Relaxed structures from a DFT study of the aqueous equilibrium [TiOF(OH)3]²⁻ + HF ⇌ [TiOF2(OH)2]²⁻ + H2O

They can include metastable forms and fragments. Learned potentials proposed many of the starting structures.

A dissolved species (2 F, 2 H, 3 O and 1 Ti atoms, charge -2, singlet), relaxed in B3LYP-D4 in a continuum of water:
8
pbc="F F F"
Ti 0.324 -0.038 0.097
F -1.35 0.787 0.619
F 1.536 -1.065 -0.979
O -0.558 -1.753 0.474
O 1.315 0.449 1.38
O 0.352 1.266 -1.373
H -1.359 -1.649 1.007
H -0.258 2.003 -1.225

A dissolved species (2 F, 4 H, 4 O and 1 Ti atoms, charge -2, singlet), relaxed in B3LYP-D4 in a continuum of water:
11
pbc="F F F"
Ti -0.032 -0.204 -0.285
F -1.198 -1.677 0.209
F -0.673 -0.504 -2.083
O 0.747 -0.206 1.52
O 0.824 1.44 -0.849
O -1.512 0.957 0.287
O 1.502 -1.299 -0.745
H 0.253 2.221 -0.825
H -2.242 0.437 0.654
H 0.203 0.299 2.141
H 2.127 -1.464 -0.024

A dissolved species (2 F, 2 H, 3 O and 1 Ti atoms, charge -2, singlet), relaxed in B3LYP-D4 in a continuum of water:
8
pbc="F F F"
Ti -0.073 0.438 -0.166
F 0.591 1.467 -1.65
F -1.76 0.406 -1.109
O 1.777 -0.211 -0.009
O -0.324 1.531 1.097
O -0.579 -1.343 0.522
H 1.906 -0.851 0.706
H -1.538 -1.437 0.608

A dissolved species (2 F, 2 H, 3 O and 1 Ti atoms, charge -2, singlet), relaxed in B3LYP-D4 in a continuum of water:
8
pbc="F F F"
Ti -0.291 0.331 -0.327
F -2.198 0.593 -0.095
F -0.143 2.158 0.277
O -0.685 -1.47 0.373
O -0.123 0.277 -2.005
O 1.585 0.068 0.197
H 0.109 -2.02 0.428
H 1.745 0.063 1.152

A dissolved species (2 F, 4 H, 4 O and 1 Ti atoms, charge -2, singlet), relaxed in B3LYP-D4 in a continuum of water:
11
pbc="F F F"
Ti 0.454 0.074 0.069
F 2.099 0.315 -0.893
F 1.307 0.816 1.64
O -0.485 -0.688 -1.466
O 1.078 -1.734 0.5
O -0.05 1.878 -0.555
O -1.124 -0.089 1.187
H -0.936 -0.009 -1.987
H -0.92 2.173 -0.251
H -1.882 -0.478 0.729
H 0.459 -2.257 1.028

A dissolved species (2 F, 2 H, 3 O and 1 Ti atoms, charge -2, singlet), relaxed in B3LYP-D4 in a continuum of water:
8
pbc="F F F"
Ti 0.132 0.211 0.072
F 1.476 -1.15 0.315
F -1.58 0.982 -0.366
O 0.285 -0.142 -1.855
O 0.994 1.592 0.535
O -0.774 -0.643 1.593
H -1.63 -0.236 1.79
H 1.098 -0.614 -2.084

A dissolved species with 12 outer waters (2 F, 26 H, 15 O and 1 Ti atoms, charge -2, singlet), relaxed in B3LYP-D4 in a continuum of water:
44
pbc="F F F"
Ti -0.171 -0.716 -0.846
F 1.112 -1.437 -2.15
F -1.008 -2.419 -1.021
O 0.196 0.986 -1.769
O 0.715 -0.766 0.598
O -1.846 0.098 -0.314
H 0.957 0.979 -2.368
H -2.275 0.626 -1.014
O 0.97 -3.751 -3.524
H 1.65 -3.669 -4.208
H 1.02 -2.907 -3.023
O 3.31 0.254 0.278
H 3.468 0.16 -0.688
H 2.418 -0.141 0.407
O -1.556 1.904 1.715
H -1.676 1.244 0.982
H -0.736 1.597 2.174
O 0.817 0.928 2.741
H 0.797 0.248 2.023
H 1.439 1.604 2.389
O -3.703 -1.039 1.33
H -3.705 -0.434 2.104
H -3.059 -0.62 0.703
O 2.491 2.707 1.285
H 2.866 1.906 0.85
H 1.711 2.946 0.729
O 2.032 -3.082 1.24
H 1.552 -2.25 1.009
H 2.968 -2.854 1.139
O -2.147 -3.357 1.306
H -2.739 -2.583 1.445
H -1.683 -3.124 0.475
O -2.196 1.884 -2.636
H -2.299 2.787 -2.303
H -1.259 1.639 -2.416
O -3.484 0.901 3.376
H -4.247 1.498 3.392
H -2.807 1.361 2.816
O 0.177 3.202 -0.191
H 0.205 2.415 -0.796
H -0.477 2.936 0.488
O 3.448 -0.169 -2.494
H 2.62 -0.7 -2.45
H 4.134 -0.791 -2.78

A dissolved species with 12 outer waters (2 F, 26 H, 15 O and 1 Ti atoms, charge -2, singlet), relaxed in B3LYP-D4 in a continuum of water:
44
pbc="F F F"
Ti -1.053 -0.524 -0.4
F -0.764 -1.8 -1.811
F -2.042 -1.939 0.468
O -0.766 0.842 -1.791
O 0.398 -0.487 0.505
O -2.304 0.68 0.404
H -0.049 0.596 -2.415
H -2.479 1.576 0.056
O 2.675 -0.662 -1.011
H 3.177 0.122 -0.693
H 1.861 -0.661 -0.447
O -3.024 1.663 -2.96
H -2.157 1.317 -2.602
H -2.801 2.091 -3.799
O -0.912 -4.254 1.26
H -0.367 -4.034 2.05
H -1.36 -3.412 1.02
O -0.173 3.242 -0.866
H -0.359 2.335 -1.265
H 0.295 3.74 -1.552
O 1.345 2.033 1.12
H 0.997 1.124 0.949
H 0.853 2.585 0.47
O -1.998 0.672 3.126
H -1.171 0.158 3.232
H -2.131 0.701 2.145
O 3.795 1.707 -0.018
H 4.453 1.593 0.684
H 2.94 1.888 0.455
O 0.432 -0.864 3.132
H 1.171 -0.345 3.483
H 0.467 -0.734 2.14
O 1.49 0.111 -3.352
H 1.986 -0.165 -2.538
H 1.967 0.885 -3.685
O 0.62 -3.563 3.485
H 0.61 -2.576 3.396
H 1.544 -3.817 3.338
O 0.611 -4.046 -1.089
H 0.152 -4.214 -0.235
H 0.163 -3.239 -1.421
O -2.966 3.324 -0.698
H -3.124 2.847 -1.544
H -2.002 3.507 -0.725

A dissolved species with 12 outer waters (2 F, 28 H, 16 O and 1 Ti atoms, charge -2, singlet), relaxed in B3LYP-D4 in a continuum of water:
47
pbc="F F F"
Ti -0.85 0.259 -0.132
F -1.842 -1.434 0.21
F -0.948 -0.157 -2.004
O -0.653 0.391 1.829
O -0.134 1.992 -0.425
O -2.619 1.076 -0.115
O 0.864 -0.675 -0.187
H -0.753 2.73 -0.272
H -3.353 0.498 0.136
H -1.316 -0.131 2.321
H 1.263 -0.824 0.69
O -1.935 -2.319 -3.271
H -1.6 -1.484 -2.873
H -1.8 -2.97 -2.545
O 1.692 3.232 1.252
H 1.071 3.232 2.01
H 1.16 2.771 0.562
O -0.572 2.841 2.87
H -0.619 1.897 2.539
H -0.758 2.8 3.819
O -2.331 3.622 0.769
H -2.593 2.706 0.496
H -1.799 3.479 1.58
O 3.621 1.296 1.59
H 3.077 0.6 2.017
H 2.986 2.05 1.507
O 1.3 -2.955 -1.541
H 2.049 -3.388 -1.106
H 1.172 -2.098 -1.045
O -0.213 -3.074 -5.273
H -0.726 -3.016 -6.093
H -0.844 -2.791 -4.564
O 3.274 0.355 -1.044
H 3.526 0.713 -0.162
H 2.397 -0.06 -0.859
O 1.727 -0.516 2.585
H 1.64 -1.252 3.208
H 0.803 -0.163 2.436
O -1.278 -3.798 -0.976
H -0.321 -3.65 -1.162
H -1.528 -2.995 -0.467
O -2.744 -1.457 2.72
H -2.382 -2.214 3.204
H -2.501 -1.616 1.78
O 1.847 2.416 -2.328
H 2.467 1.745 -1.964
H 1.077 2.336 -1.722

A dissolved species with 12 outer waters (2 F, 28 H, 16 O and 1 Ti atoms, charge -2, singlet), relaxed in B3LYP-D4 in a continuum of water:
47
pbc="F F F"
Ti -1.173 -0.639 -0.197
F -1.368 -2.344 0.741
F -1.457 -1.682 -1.812
O -0.907 0.278 1.535
O -1.115 0.957 -1.265
O -3.095 -0.393 0.024
O 0.738 -0.894 -0.261
H -1.966 1.177 -1.695
H -3.602 -1.117 0.431
H -1.749 0.593 1.895
H 1.16 -1.467 0.422
O 1.929 -2.42 1.747
H 1.429 -1.954 2.469
H 2.851 -2.143 1.858
O 0.993 2.131 1.97
H 1.693 1.825 1.343
H 0.271 1.455 1.84
O -3.925 1.197 -1.935
H -4.146 0.657 -2.709
H -3.766 0.54 -1.2
O 0.695 1.023 -3.344
H 1.251 0.228 -3.185
H 0.016 0.977 -2.624
O 0.377 -1.069 3.513
H -0.136 -0.597 2.803
H 0.921 -0.359 3.92
O 2.028 3.009 -1.934
H 1.626 2.344 -2.544
H 1.262 3.288 -1.38
O 2.654 1.092 0.029
H 1.964 0.404 -0.136
H 2.522 1.755 -0.687
O 2.061 -1.295 -2.552
H 3.012 -1.273 -2.369
H 1.61 -1.187 -1.667
O 1.848 1.176 4.386
H 2.806 1.037 4.334
H 1.605 1.601 3.523
O -0.227 3.367 -0.308
H -0.586 2.504 -0.639
H 0.173 3.127 0.554
O -3.877 -2.961 1.334
H -4.01 -2.818 2.283
H -2.908 -2.838 1.193
O 0.109 -3.076 -3.496
H -0.532 -2.621 -2.904
H 0.94 -2.596 -3.303
